Relaxed crystal structures

V5GaC2 (Amm2), no spin, relaxed in r2SCAN:
{"group": "Amm2", "cell": {"a": 12.807, "b": 2.95, "c": 4.914}, "sites": [["V", "2a", 0, 0, 0], ["V", "4c", 0.1596, 0, 0.495], ["V", "4c", 0.3357, 0, 0.1605], ["Ga", "2b", 0.5, 0, 0.5013], ["C", "4c", 0.2498, 0, 0.8274]]}
